Relaxed point defects in Sr3Te2Be2O3 (R32)

Each is one defect in a periodic cell, named by the atoms that it adds and removes. Nearby atoms may have rearranged, and its site needn't be the most stable one. Unless it was free, the lattice is the bulk crystal's, which may come from another functional.

One O vacancy (Be12O17Sr18Te12, charge +2), loosely relaxed in r2SCAN:
59
Lattice="4.8547 -8.4086 0 2.4274 1.4014 11.1455 -9.7094 -8.4086 0" pbc="T T T"
Sr -2.476 -12.592 0.011
Sr -4.913 -8.417 0.018
Sr -2.49 -4.241 0.007
Sr -7.254 -12.601 0.075
Te -0.026 -11.194 1.832
Te 2.437 -7.071 1.819
Te -7.312 -6.96 1.887
Te -2.454 -7.05 1.857
Te -4.87 -11.231 1.95
Te -0.031 -2.768 2.225
Sr 2.158 -9.766 3.701
Sr -0.003 -5.881 3.709
Sr -2.435 -9.828 3.839
Sr -7.149 -9.647 3.795
Sr -4.847 -5.616 3.788
Sr -4.854 -14.071 3.862
Be 0.206 -3.172 4.881
O -0.896 -3.998 5.399
O 1.57 -2.92 5.399
O 1.546 -11.342 5.522
Be -4.823 -11.213 5.49
Be -0.003 -11.237 5.525
O -5.734 -7.174 5.533
Be -2.414 -6.999 5.549
O 1.797 -5.594 5.507
Be -2.42 -4.19 5.515
Be 2.45 -4.201 5.513
Be -2.412 -12.646 5.639
O -0.882 -12.489 5.562
O -5.744 -12.445 5.587
O -3.305 -11.397 5.598
O -5.434 -9.809 5.561
O -0.605 -9.823 5.609
Be -4.819 -8.403 5.617
O 1.541 -8.263 5.594
O -3.297 -8.248 5.606
O -0.882 -7.161 5.59
Be -7.252 -7.016 5.612
Be 2.425 -7.001 5.607
O -3.032 -5.592 5.557
O -3.068 -14.047 5.664
Be -0.003 -8.412 5.672
O 3.948 -7.188 5.735
O 1.562 0.116 5.721
Be 5.054 -8.018 6.241
Sr -4.838 -5.634 7.327
Sr -0.035 -5.515 7.292
Sr 2.55 -1.538 7.326
Sr 2.13 -9.869 7.443
Sr -2.452 -9.816 7.354
Sr 4.864 -5.322 7.448
Te 4.826 -8.449 8.901
Te -0.063 -8.35 9.235
Te -2.454 -4.204 9.247
Te -2.407 -12.594 9.295
Te -4.905 -8.451 9.28
Te 2.387 -4.164 9.322
Sr -7.246 -6.984 11.133
Sr 2.374 -7.01 11.076

One O vacancy (Be12O17Sr18Te12, charge +1, atomic moments summing to 0.4 μB), loosely relaxed in r2SCAN:
59
Lattice="4.8547 -8.4086 0 2.4274 1.4014 11.1455 -9.7094 -8.4086 0" pbc="T T T"
Sr -4.869 -8.405 0.012
Sr -2.441 -4.208 -0.001
Sr 2.424 -4.192 0.022
Te -4.855 -11.223 1.898
Te -0.018 -11.211 1.864
Te -7.296 -7.006 1.9
Te -2.422 -7.009 1.881
Te 2.409 -7.005 1.884
Te -0.032 -2.764 2.005
Sr 2.287 -9.786 3.741
Sr -4.848 -14.017 3.798
Sr -7.201 -9.781 3.781
Sr -2.435 -9.811 3.816
Sr -4.842 -5.61 3.804
Sr -0.017 -5.645 3.792
Be 0.092 -2.885 5.426
Be -4.833 -11.225 5.518
Be -0.011 -11.213 5.53
Be -7.26 -7.014 5.532
Be -2.414 -6.993 5.538
Be 2.411 -7.019 5.541
O 1.57 -2.933 5.548
O -3.062 -14.039 5.582
Be -2.417 -12.634 5.614
O -5.738 -12.471 5.57
O -0.886 -12.474 5.573
O -3.31 -11.386 5.568
O 1.531 -11.33 5.562
O -5.452 -9.818 5.571
O -0.636 -9.809 5.578
Be -4.831 -8.41 5.614
Be -0.009 -8.406 5.633
O -8.149 -8.291 5.587
O 1.53 -8.275 5.588
O -3.307 -8.242 5.584
O -5.739 -7.172 5.561
O 3.941 -7.223 5.578
O -0.882 -7.144 5.582
O -3.036 -5.583 5.568
O 1.798 -5.607 5.57
Be -2.438 -4.173 5.61
Be 2.449 -4.215 5.603
O -0.907 -3.972 5.576
Be 4.937 -8.316 5.712
Sr -2.448 -9.823 7.335
Sr -4.852 -5.623 7.333
Sr 2.291 -9.827 7.41
Sr -0.012 -5.596 7.351
Sr 4.865 -5.558 7.357
Sr 2.507 -1.427 7.356
Te 4.839 -8.442 9.141
Te -2.443 -12.622 9.264
Te -4.868 -8.411 9.275
Te -0.031 -8.399 9.253
Te -2.44 -4.205 9.251
Te 2.425 -4.194 9.258
Sr -0.023 -11.225 11.14
Sr 2.407 -7.011 11.122
Sr 7.274 -7.007 11.141

One Te vacancy (Be12O18Sr18Te11, charge +2), loosely relaxed in r2SCAN:
59
Lattice="4.8547 -8.4086 0 2.4274 1.4014 11.1455 -9.7094 -8.4086 0" pbc="T T T"
Sr -7.266 -12.612 0
Sr -2.42 -12.585 -0.001
Sr -9.486 -8.278 0.143
Sr -0.207 -8.301 0.163
Sr -2.451 -4.43 0.164
Te 0.05 -11.165 1.816
Te 2.434 -7.062 1.807
Te -0.045 -2.772 1.798
Te -4.852 -11.223 1.889
Te -7.214 -6.953 1.942
Te -2.505 -7.054 2.002
Sr -4.869 -14.031 3.792
Sr -7.285 -9.787 3.758
Sr -2.42 -9.84 3.838
Sr 2.449 -9.816 3.771
Sr -4.863 -5.571 3.838
Sr 0.021 -5.592 3.792
Be -4.846 -11.19 5.445
O -3.074 -14.019 5.545
O -5.774 -12.418 5.523
O 1.516 -11.386 5.484
Be -0.013 -11.219 5.5
O -5.466 -9.789 5.47
O 1.541 -8.257 5.524
O -0.884 -7.152 5.532
Be -2.417 -7.014 5.512
O 1.813 -5.602 5.537
Be 2.406 -4.192 5.544
O -0.902 -4.042 5.534
O 1.52 -2.94 5.5
Be -0.012 -2.793 5.544
Be -2.434 -12.622 5.609
O -0.912 -12.456 5.569
O -3.336 -11.377 5.604
O -0.609 -9.809 5.604
Be -4.832 -8.385 5.576
Be 0.007 -8.397 5.576
O -3.302 -8.269 5.585
O -5.75 -7.153 5.584
Be -7.281 -7.008 5.562
Be 2.435 -7.008 5.557
O -3.052 -5.616 5.581
Be -2.427 -4.219 5.567
Be 4.855 -8.402 5.691
O 3.968 -7.144 5.714
O -0.641 -1.392 5.71
O 1.532 0.144 5.699
Sr 2.255 -9.89 7.235
Sr 2.575 -1.497 7.222
Sr -2.414 -9.807 7.342
Sr -4.832 -5.613 7.338
Sr -0.025 -5.602 7.301
Sr 4.866 -5.417 7.253
Te -4.915 -8.414 9.249
Te -2.434 -12.666 9.257
Te 0.057 -8.373 9.255
Te 2.396 -4.21 9.26
Te -2.386 -4.148 9.261
Sr -2.443 -7.034 11.139

One Sr vacancy (Be12O18Sr17Te12, charge -2), loosely relaxed in r2SCAN:
59
Lattice="4.8547 -8.4086 0 2.4274 1.4014 11.1455 -9.7094 -8.4086 0" pbc="T T T"
Sr 4.802 -8.396 0.038
Sr -2.407 -4.159 0.025
Sr 0.028 -8.414 0.053
Te -0.013 -11.237 1.824
Te 2.394 -6.914 1.825
Te 0.046 -2.787 1.818
Te -4.83 -11.233 1.906
Te -7.303 -7.005 1.858
Te -2.432 -7.024 1.862
Sr -7.3 -9.81 3.739
Sr -4.848 -5.569 3.722
Sr -4.942 -14.105 3.82
Sr -2.306 -9.835 3.817
Sr -0.013 -5.513 3.768
O -0.947 -12.432 5.4
O -0.907 -7.196 5.426
Be -2.43 -7.034 5.386
O -3.029 -5.627 5.408
O 1.832 -5.606 5.429
O 1.548 -2.996 5.411
O -3.085 -13.988 5.523
Be -2.463 -12.583 5.536
O -5.726 -12.457 5.532
Be -4.871 -11.177 5.501
O -5.537 -9.787 5.548
O -3.339 -8.274 5.514
O -8.173 -8.212 5.45
O -5.741 -7.109 5.501
Be -7.273 -6.967 5.45
Be 2.456 -4.216 5.501
O -3.339 -11.317 5.572
Be 0.01 -11.222 5.608
O -0.599 -9.812 5.64
Be -4.879 -8.389 5.562
O 3.957 -7.192 5.634
Be 2.429 -7.024 5.614
O -0.885 -4.069 5.639
Be 0.015 -2.819 5.627
Be 0.027 -8.408 5.679
Be 4.868 -8.428 5.692
Be -2.418 -4.221 5.684
O 1.417 -11.563 6.052
O 1.448 -8.074 6.078
O -0.407 -1.429 6.059
Sr 0.099 -5.784 7.239
Sr -4.766 -5.459 7.205
Sr 2.258 -1.406 7.226
Sr -2.456 -9.77 7.313
Sr 4.873 -5.576 7.298
Sr 2.443 -9.846 7.376
Te -2.387 -12.591 9.199
Te -4.91 -8.357 9.17
Te 2.405 -4.202 9.182
Te -0.06 -8.442 9.347
Te 4.869 -8.325 9.321
Te -2.333 -4.302 9.314
Sr -4.868 -11.182 11.107
Sr 0.043 -11.23 11.129
Sr -2.45 -7.043 11.142

One Sr vacancy (Be12O18Sr17Te12, charge -1, atomic moments summing to 0.6 μB), loosely relaxed in r2SCAN:
59
Lattice="4.8547 -8.4086 0 2.4274 1.4014 11.1455 -9.7094 -8.4086 0" pbc="T T T"
Sr -4.871 -8.443 0.013
Sr -0.025 -8.41 0.004
Sr -2.39 -4.178 0.007
Te 0.028 -11.211 1.817
Te 2.368 -6.918 1.81
Te 0.065 -2.813 1.798
Te -4.838 -11.272 1.891
Te -7.302 -7.004 1.858
Te -2.425 -7.032 1.862
Sr -7.291 -9.809 3.742
Sr -4.842 -5.582 3.705
Sr -4.927 -14.12 3.829
Sr -2.311 -9.843 3.818
Sr -0.057 -5.51 3.803
O -0.95 -12.423 5.378
O -8.177 -8.206 5.445
O -0.911 -7.198 5.447
Be -2.432 -7.035 5.39
O -3.021 -5.623 5.402
O 1.838 -5.61 5.427
O 1.543 -2.991 5.415
O -3.086 -13.988 5.526
Be -2.463 -12.585 5.529
O -5.731 -12.459 5.531
Be -4.874 -11.182 5.499
O -3.341 -8.273 5.501
O -5.741 -7.111 5.501
Be -7.271 -6.966 5.453
Be 2.451 -4.213 5.496
O -3.343 -11.325 5.569
Be 0.008 -11.219 5.612
O -5.536 -9.79 5.554
O -0.604 -9.812 5.621
Be -4.879 -8.391 5.561
O 3.955 -7.192 5.638
Be 2.426 -7.03 5.633
Be 0.015 -2.818 5.644
Be 0.024 -8.41 5.694
Be 4.867 -8.429 5.701
Be -2.42 -4.217 5.69
O -0.889 -4.063 5.668
O 1.402 -11.579 6.08
O 1.444 -8.076 6.099
O -0.385 -1.43 6.103
Sr -4.765 -5.446 7.186
Sr 2.253 -1.395 7.219
Sr -2.451 -9.76 7.303
Sr 0.1 -5.786 7.255
Sr 4.873 -5.576 7.309
Sr 2.43 -9.841 7.381
Te -2.38 -12.59 9.198
Te -4.892 -8.337 9.162
Te 2.418 -4.193 9.188
Te 4.877 -8.313 9.344
Te -2.343 -4.301 9.339
Te -0.078 -8.45 9.354
Sr -4.845 -11.144 11.035
Sr -2.435 -15.4 11.137
Sr 0.029 -11.23 11.125

One Be vacancy (Be11O18Sr18Te12, charge -2), loosely relaxed in r2SCAN:
59
Lattice="4.8547 -8.4086 0 2.4274 1.4014 11.1455 -9.7094 -8.4086 0" pbc="T T T"
Sr -2.435 -12.588 0.01
Sr -9.687 -8.395 0.009
Sr -4.877 -8.433 0.004
Sr -0.013 -8.401 0.013
Sr -2.422 -4.233 0.01
Te -7.257 -6.992 1.843
Te 2.409 -6.983 1.819
Te 0.021 -2.825 1.835
Te -4.898 -11.211 1.905
Te 0.009 -11.177 1.897
Te -2.461 -7.028 1.888
Sr -2.461 -9.828 3.828
Sr -4.868 -5.55 3.82
Sr -0.002 -5.632 3.806
Sr -4.855 -14.168 3.898
Sr 2.637 -9.67 3.905
Sr -7.519 -9.678 3.992
O -2.974 -13.976 5.538
Be 0.034 -11.171 5.529
O 1.468 -8.223 5.546
O -5.619 -7.076 5.548
O 3.827 -7.066 5.516
Be -2.457 -7.007 5.524
Be 2.361 -6.955 5.507
O -0.895 -4.184 5.549
Be -0.014 -2.908 5.545
Be -2.413 -12.568 5.606
O -0.88 -12.409 5.58
O -3.334 -11.34 5.572
O 1.552 -11.349 5.562
Be -4.885 -11.224 5.551
O -5.498 -9.807 5.587
O -0.663 -9.804 5.569
Be -4.855 -8.409 5.612
Be -0.038 -8.408 5.598
O -3.314 -8.281 5.576
O -0.936 -7.164 5.563
Be -7.162 -6.967 5.571
O -3.086 -5.603 5.561
O 1.685 -5.573 5.553
Be -2.424 -4.203 5.596
Be 2.441 -4.233 5.625
O 3.971 -4.09 5.596
O 1.532 -3.003 5.603
O -0.657 -1.585 5.564
O -7.982 -8.177 5.718
Sr 2.635 -9.657 7.212
Sr 4.918 -5.921 7.187
Sr -2.445 -9.821 7.311
Sr -4.842 -5.556 7.315
Sr -0.007 -5.624 7.31
Sr 2.25 -1.353 7.298
Te -4.874 -8.389 9.239
Te 2.436 -4.252 9.249
Te -2.422 -12.625 9.253
Te 0.003 -8.421 9.261
Te -2.419 -4.166 9.252
Te 4.841 -8.43 9.426
Sr -4.858 -11.209 11.112

One interstitial O atom (Be12O19Sr18Te12, charge -2), loosely relaxed in r2SCAN:
61
Lattice="4.8547 -8.4086 0 2.4274 1.4014 11.1455 -9.7094 -8.4086 0" pbc="T T T"
Sr 4.841 -8.413 0.798
Te 2.176 -6.856 1.808
Te -7.014 -6.848 1.802
Te -0.027 -3.097 1.813
Te -4.88 -11.23 1.878
Te 0.027 -11.167 1.894
Te -2.451 -7.038 1.875
O 4.859 -8.4 3.422
Sr -4.859 -14.275 3.746
Sr -7.516 -9.694 3.734
Sr 2.665 -9.666 3.738
Sr -2.444 -9.817 3.793
Sr -4.807 -5.556 3.826
Sr -0.038 -5.638 3.843
Be 4.865 -8.407 5.11
O -3.029 -13.995 5.518
O -3.336 -11.348 5.539
Be -4.889 -11.235 5.467
Be 0.027 -11.183 5.516
O -5.519 -9.819 5.521
O 1.504 -8.254 5.529
Be -7.251 -6.989 5.52
Be 2.407 -7.003 5.544
O 3.98 -4.112 5.532
O 1.553 -2.979 5.507
Be 0.023 -2.832 5.538
Be -2.428 -12.59 5.568
O -0.889 -12.432 5.563
O 1.554 -11.335 5.556
O -0.663 -9.811 5.57
Be -4.878 -8.424 5.579
Be -0.014 -8.424 5.606
O -3.339 -8.266 5.553
O -8.155 -8.197 5.613
O -0.922 -7.177 5.606
O 3.907 -7.189 5.636
O -5.718 -7.133 5.568
Be -2.448 -7.013 5.554
O -3.054 -5.597 5.601
O 1.763 -5.61 5.579
Be -2.422 -4.18 5.64
Be 2.452 -4.225 5.571
O -0.887 -4.075 5.612
O -0.572 -1.441 5.616
Sr -2.465 -9.835 7.316
Sr 2.556 -9.722 7.267
Sr 4.896 -5.714 7.274
Sr -4.89 -5.596 7.344
Sr 0.002 -5.611 7.338
Sr 2.336 -1.357 7.263
Te 0.01 -8.412 9.204
Te -2.426 -4.182 9.201
Te 2.412 -4.217 9.166
Te -2.412 -12.63 9.277
Te -4.884 -8.378 9.264
Te 4.912 -8.382 9.408
Sr -4.858 -11.202 11.052
Sr 0.007 -11.165 11.115
Sr -2.416 -7.037 11.099
Sr 2.413 -7 11.102
Sr -0.021 -2.827 11.101

One interstitial Te atom (Be12O18Sr18Te13, charge -2), relaxed in r2SCAN:
61
Lattice="4.8547 -8.4086 0 2.4274 1.4014 11.1455 -9.7094 -8.4086 0" pbc="T T T"
Sr -4.862 -8.485 0.004
Sr -2.473 -4.132 0.186
Te -0.357 -11.023 1.514
Te 0.333 -2.48 1.596
Te 2.382 -6.789 1.72
Te -2.437 -7.25 1.799
Te -4.913 -11.242 1.891
Te -7.351 -6.997 1.894
Te -2.5 -3.82 3.31
Sr -2.379 -9.904 3.745
Sr 2.724 -9.295 3.669
Sr -4.889 -13.973 3.767
Sr -7.31 -9.809 3.813
Sr -4.855 -5.733 3.764
Sr -0.03 -5.635 3.872
O -0.994 -12.508 5.346
O -3.133 -14.048 5.547
Be -2.494 -12.654 5.506
O -3.396 -11.41 5.519
Be -4.915 -11.221 5.504
O -0.608 -9.891 5.518
O -3.339 -8.34 5.474
O 3.924 -7.163 5.469
Be -7.289 -7.01 5.546
O 3.882 -4.056 5.544
O 1.456 -2.982 5.518
Be -0.04 -11.32 5.63
O -5.534 -9.821 5.596
Be 0.027 -8.499 5.618
Be -4.87 -8.421 5.623
Be 4.852 -8.389 5.647
O 1.555 -8.31 5.605
O -0.876 -7.257 5.555
O -5.765 -7.167 5.593
Be -2.412 -7.112 5.578
Be 2.388 -7.022 5.615
Be 2.35 -4.221 5.645
O -0.635 -1.369 5.585
O 1.52 0.152 5.601
O 1.742 -5.636 5.692
Be -0.074 -2.803 5.677
Be -2.503 -4.258 5.846
O -2.987 -5.753 5.851
O -0.982 -3.925 6.148
O 1.22 -11.693 6.4
Sr -2.447 -9.824 7.233
Sr 4.797 -5.582 7.283
Sr -4.805 -5.411 7.315
Sr 2.396 -1.402 7.32
Sr 2.473 -10 7.397
Sr -0.131 -5.689 7.448
Te -2.498 -12.55 9.136
Te -4.828 -8.327 9.091
Te -0.081 -8.495 9.15
Te 4.859 -8.345 9.197
Te 2.384 -4.143 9.211
Te -2.41 -4.28 9.552
Sr -2.398 -15.3 10.994
Sr -4.847 -11.071 11
Sr 2.344 -6.955 11.007
Sr -0.094 -11.238 11.084

One interstitial Te atom (Be12O18Sr18Te13, charge -1, atomic moments summing to 0.6 μB), loosely relaxed in r2SCAN:
61
Lattice="4.8547 -8.4086 0 2.4274 1.4014 11.1455 -9.7094 -8.4086 0" pbc="T T T"
Sr -4.833 -8.466 0.02
Sr -2.418 -4.165 0.065
Te -0.445 -11.018 1.436
Te -2.401 -7.199 1.839
Te 2.375 -6.787 1.751
Te 0.301 -2.628 1.752
Te -4.873 -11.234 1.892
Te -7.352 -7.044 1.889
Te -2.957 -3.602 3.101
Sr 2.875 -9.202 3.746
Sr -4.876 -13.975 3.779
Sr -2.389 -9.909 3.792
Sr -4.894 -5.851 3.819
Sr -7.26 -9.825 3.859
Sr -0.176 -5.493 3.851
O -0.97 -12.521 5.363
Be -2.472 -12.662 5.532
Be -4.894 -11.237 5.542
O -0.597 -9.89 5.53
O -3.341 -8.338 5.511
O -0.886 -7.244 5.539
O 3.92 -7.185 5.477
Be -2.418 -7.107 5.525
O 3.898 -4.069 5.545
O -3.117 -14.056 5.552
O -3.374 -11.417 5.561
Be -0.011 -11.322 5.605
O -5.516 -9.841 5.641
Be 0.023 -8.485 5.587
O 1.55 -8.29 5.611
Be -7.296 -7.025 5.598
Be 2.379 -6.999 5.592
O -3.023 -5.726 5.648
O 1.732 -5.618 5.635
Be 2.365 -4.216 5.637
O 1.482 -2.963 5.585
O 1.517 0.14 5.642
Be -4.865 -8.444 5.689
Be 4.856 -8.4 5.73
O -5.773 -7.198 5.674
Be -0.047 -2.807 5.665
O -0.635 -1.388 5.703
Be -2.52 -4.253 5.76
O -0.965 -4.026 5.8
O 1.278 -11.677 6.356
Sr -2.419 -9.829 7.266
Sr 4.818 -5.589 7.283
Sr -4.772 -5.426 7.3
Sr 2.387 -9.905 7.424
Sr -0.094 -5.68 7.373
Sr 2.412 -1.386 7.359
Te -2.493 -12.617 9.139
Te -4.808 -8.331 9.149
Te -0.065 -8.447 9.212
Te 4.851 -8.349 9.229
Te 2.41 -4.141 9.189
Te -2.37 -4.288 9.464
Sr -2.407 -15.359 11.038
Sr -4.811 -11.083 11.037
Sr 2.406 -6.873 11.021
Sr -0.136 -11.323 11.053

One interstitial Sr atom (Be12O18Sr19Te12, charge +2), relaxed in r2SCAN:
61
Lattice="4.8547 -8.4086 0 2.4274 1.4014 11.1455 -9.7094 -8.4086 0" pbc="T T T"
Te -0.084 -11.285 1.788
Te -4.806 -11.159 1.76
Te -7.335 -7.056 1.883
Te -2.403 -6.997 1.874
Te 2.458 -7.005 1.861
Te -0.043 -2.753 1.866
Sr 4.817 -8.416 3.397
Sr -4.755 -13.607 3.839
Sr 2.006 -9.976 3.837
Sr -2.411 -9.8 3.772
Sr -4.841 -5.636 3.81
Sr -0.013 -5.594 3.826
Sr -6.956 -9.992 3.881
O -3.314 -11.411 5.524
O -0.582 -9.82 5.493
O -3.295 -8.257 5.548
O 1.553 -8.248 5.54
O 4.012 -7.144 5.494
Be -7.296 -7.043 5.522
Be -2.402 -7.013 5.513
Be 2.459 -7 5.496
Be -0.037 -2.769 5.5
O -0.684 -1.353 5.497
O 1.509 0.092 5.516
O -3.081 -14.048 5.584
Be -2.421 -12.658 5.648
O -0.909 -12.501 5.593
O -5.795 -12.357 5.604
O 1.485 -11.43 5.646
Be -0.039 -11.259 5.581
Be -4.809 -11.178 5.647
Be 0.02 -8.395 5.608
O -5.763 -7.178 5.556
O -0.875 -7.157 5.568
O -3.051 -5.629 5.554
O 1.822 -5.599 5.573
Be -2.428 -4.238 5.644
Be 2.384 -4.181 5.642
O -0.911 -4.03 5.565
O 1.498 -2.93 5.552
O -5.412 -9.789 5.702
Be -4.815 -8.376 5.663
Be 4.851 -8.409 5.935
Sr 2.358 -9.856 7.333
Sr -2.4 -9.787 7.293
Sr -4.827 -5.618 7.323
Sr 0.004 -5.603 7.331
Sr 4.802 -5.548 7.331
Sr 2.476 -1.45 7.367
Te 4.829 -8.415 9.048
Te -2.458 -12.589 9.17
Te -4.815 -8.412 9.219
Te 0.001 -8.411 9.209
Te -2.427 -4.214 9.233
Te 2.424 -4.199 9.267
Sr -7.291 -7.003 10.828
Sr -0.014 -11.234 11.032
Sr -4.843 -11.181 11.081
Sr -2.382 -6.968 11.078
Sr 2.378 -7.027 11.09
Sr -0.04 -2.839 11.098

One interstitial Be atom (Be13O18Sr18Te12, charge +2), loosely relaxed in r2SCAN:
61
Lattice="4.8547 -8.4086 0 2.4274 1.4014 11.1455 -9.7094 -8.4086 0" pbc="T T T"
Sr -7.274 -12.589 0.012
Te -2.244 -7.164 1.749
Te -7.395 -7.138 1.743
Te -4.816 -11.182 1.888
Te 2.415 -6.989 1.871
Te -0.022 -2.793 1.889
Te 0.138 -11.722 2.319
Sr -4.835 -6.447 3.432
Sr -4.831 -14.019 3.77
Sr -7.293 -9.854 3.789
Sr -2.386 -9.831 3.761
Sr 2.474 -9.696 3.774
Sr 0.038 -5.533 3.792
Be -4.211 -4.173 4.878
O -3.219 -5.384 5.251
O -3.386 -8.102 5.351
Be -2.491 -6.863 5.376
O -2.998 -13.979 5.547
O -5.71 -12.452 5.524
O -3.246 -11.343 5.529
Be -4.796 -11.219 5.498
O -8.195 -8.242 5.535
O 3.936 -7.163 5.537
Be -7.306 -7.001 5.51
Be 2.412 -6.967 5.503
O 1.811 -5.562 5.546
Be -2.365 -12.593 5.565
O -0.767 -12.378 5.584
O 1.454 -11.339 5.558
O -5.429 -9.821 5.603
Be -4.873 -8.413 5.616
Be 4.846 -8.398 5.586
O 1.457 -8.182 5.568
O -5.785 -7.184 5.568
O -0.987 -6.987 5.586
Be 2.465 -4.174 5.595
O 1.553 -2.929 5.566
Be 0.027 -2.769 5.553
O -0.65 -1.39 5.561
Be -0.08 -10.958 5.737
O -0.733 -9.644 5.691
Be -0.078 -8.246 5.668
Be -2.333 -4.117 5.704
O -0.864 -4.022 5.65
Sr -2.57 -9.721 7.347
Sr 4.869 -5.602 7.303
Sr 2.437 -1.392 7.329
Sr 2.467 -9.691 7.359
Sr -5.015 -5.695 7.421
Sr 0.109 -5.574 7.379
Te -2.466 -4.226 9.096
Te -2.445 -12.564 9.21
Te 4.86 -8.456 9.24
Te -4.904 -8.403 9.243
Te 0.041 -8.448 9.248
Te 2.494 -4.181 9.231
Sr -2.41 -7.08 11.003
Sr 2.531 -6.969 11.027
Sr -0.003 -11.268 11.135
Sr 7.199 -7.028 11.103
Sr 0.053 -2.876 11.13

O in place of one Sr atom (Be12O19Sr17Te12, charge +2, atomic moments summing to 1.1 μB), loosely relaxed in r2SCAN:
60
Lattice="4.8547 -8.4086 0 2.4274 1.4014 11.1455 -9.7094 -8.4086 0" pbc="T T T"
Sr -2.39 -12.6 0.047
Sr -2.403 -4.238 0.07
Te 2.716 -7.219 1.515
Te -7.306 -7.051 1.814
Te -4.857 -11.252 1.867
Te -0.01 -11.231 1.905
Te -2.456 -7.031 1.902
Te 0.002 -2.837 1.899
Sr -4.837 -14.027 3.798
Sr 2.473 -9.901 3.791
Sr -7.289 -9.847 3.812
Sr -2.461 -9.837 3.806
Sr -0.068 -5.598 3.827
Sr -4.823 -5.584 3.892
O 1.524 -8.27 5.42
O -3.065 -14.029 5.548
O 1.522 -11.383 5.546
Be -4.861 -11.229 5.521
Be -0.01 -11.227 5.549
O -5.485 -9.826 5.543
Be -0.007 -8.422 5.544
Be -7.287 -7.025 5.533
Be -2.427 -7.025 5.534
Be 2.421 -7.023 5.473
O 1.792 -5.623 5.457
O 3.951 -4.069 5.529
Be -2.428 -12.634 5.643
O -3.331 -11.392 5.641
O -0.639 -9.824 5.553
Be -4.857 -8.424 5.59
Be 4.854 -8.422 5.62
O -3.325 -8.272 5.555
O -5.756 -7.174 5.555
O -0.897 -7.17 5.568
O 3.949 -7.175 5.569
O -3.055 -5.621 5.605
Be -2.43 -4.218 5.63
Be 2.419 -4.213 5.565
O -0.9 -4.062 5.563
O 1.53 -2.962 5.576
Be 0.004 -2.813 5.562
O 1.524 0.138 5.577
O -0.901 -12.476 5.7
O -0.636 -1.412 5.68
Sr -2.423 -9.779 7.282
Sr 2.346 -9.821 7.257
Sr -0.009 -5.608 7.304
Sr 4.825 -5.582 7.282
Sr 2.475 -1.39 7.308
Sr -4.829 -5.695 7.373
Te -4.787 -8.453 9.24
Te 0.015 -8.461 9.233
Te 2.398 -4.211 9.24
Te -2.415 -4.138 9.25
Te -2.516 -13.103 9.638
Te 5.221 -8.087 9.628
O 5.796 -6.203 10.621
Sr -2.414 -7.049 11.092
Sr 2.308 -7.013 11.141
Sr 4.789 -2.712 11.132

O in place of one Sr atom (Be12O19Sr17Te12, charge +4), loosely relaxed in r2SCAN:
60
Lattice="4.8547 -8.4086 0 2.4274 1.4014 11.1455 -9.7094 -8.4086 0" pbc="T T T"
Sr 2.392 -4.29 0.03
Sr -0.223 -8.355 0.085
Sr -2.503 -4.464 0.064
O -3.759 -14.248 0.505
Te 2.554 -7.283 1.646
Te -7.469 -7.102 1.642
Te -0.056 -2.772 1.729
Te 0.061 -11.166 1.846
Te -4.919 -11.179 1.856
Te -2.568 -7.093 1.933
Sr -4.942 -14.062 3.715
Sr -7.346 -9.865 3.801
Sr -2.488 -9.874 3.84
Sr 2.417 -9.892 3.774
Sr -0.071 -5.711 3.764
Sr -4.909 -5.547 3.774
O 1.467 -8.316 5.446
O -5.825 -7.214 5.376
O 1.749 -5.668 5.427
O -0.962 -4.097 5.408
O -3.135 -14.066 5.538
O 1.448 -11.439 5.475
Be -4.913 -11.257 5.508
Be -0.078 -11.271 5.524
O -5.547 -9.86 5.522
Be -4.922 -8.453 5.522
Be -0.062 -8.46 5.544
O -0.957 -7.215 5.489
Be -7.348 -7.058 5.502
Be -2.485 -7.057 5.467
Be 2.364 -7.075 5.473
O -3.118 -5.66 5.488
Be -2.487 -4.263 5.499
Be 2.36 -4.263 5.483
O 3.891 -4.095 5.475
O 1.465 -3.016 5.477
Be -0.065 -2.857 5.501
Be -2.495 -12.669 5.615
O -0.973 -12.519 5.617
O -0.695 -9.867 5.612
Be 4.795 -8.465 5.63
O -3.394 -8.296 5.615
O 3.896 -7.217 5.617
O 1.47 0.101 5.635
O -3.398 -11.43 5.725
O -0.684 -1.457 5.686
Sr 2.21 -9.92 7.201
Sr -4.823 -5.733 7.241
Sr -0.057 -5.616 7.225
Sr 4.743 -5.573 7.177
Sr 2.422 -1.541 7.238
Sr -2.468 -9.776 7.304
Te -0.01 -8.369 9.164
Te 2.417 -4.267 9.231
Te -2.462 -4.194 9.2
Te -5.104 -8.469 9.322
Te -2.289 -13.223 9.796
Sr -2.439 -7.059 11.025
Te 2.148 0.933 10.971
Sr 0.156 -10.963 11.141
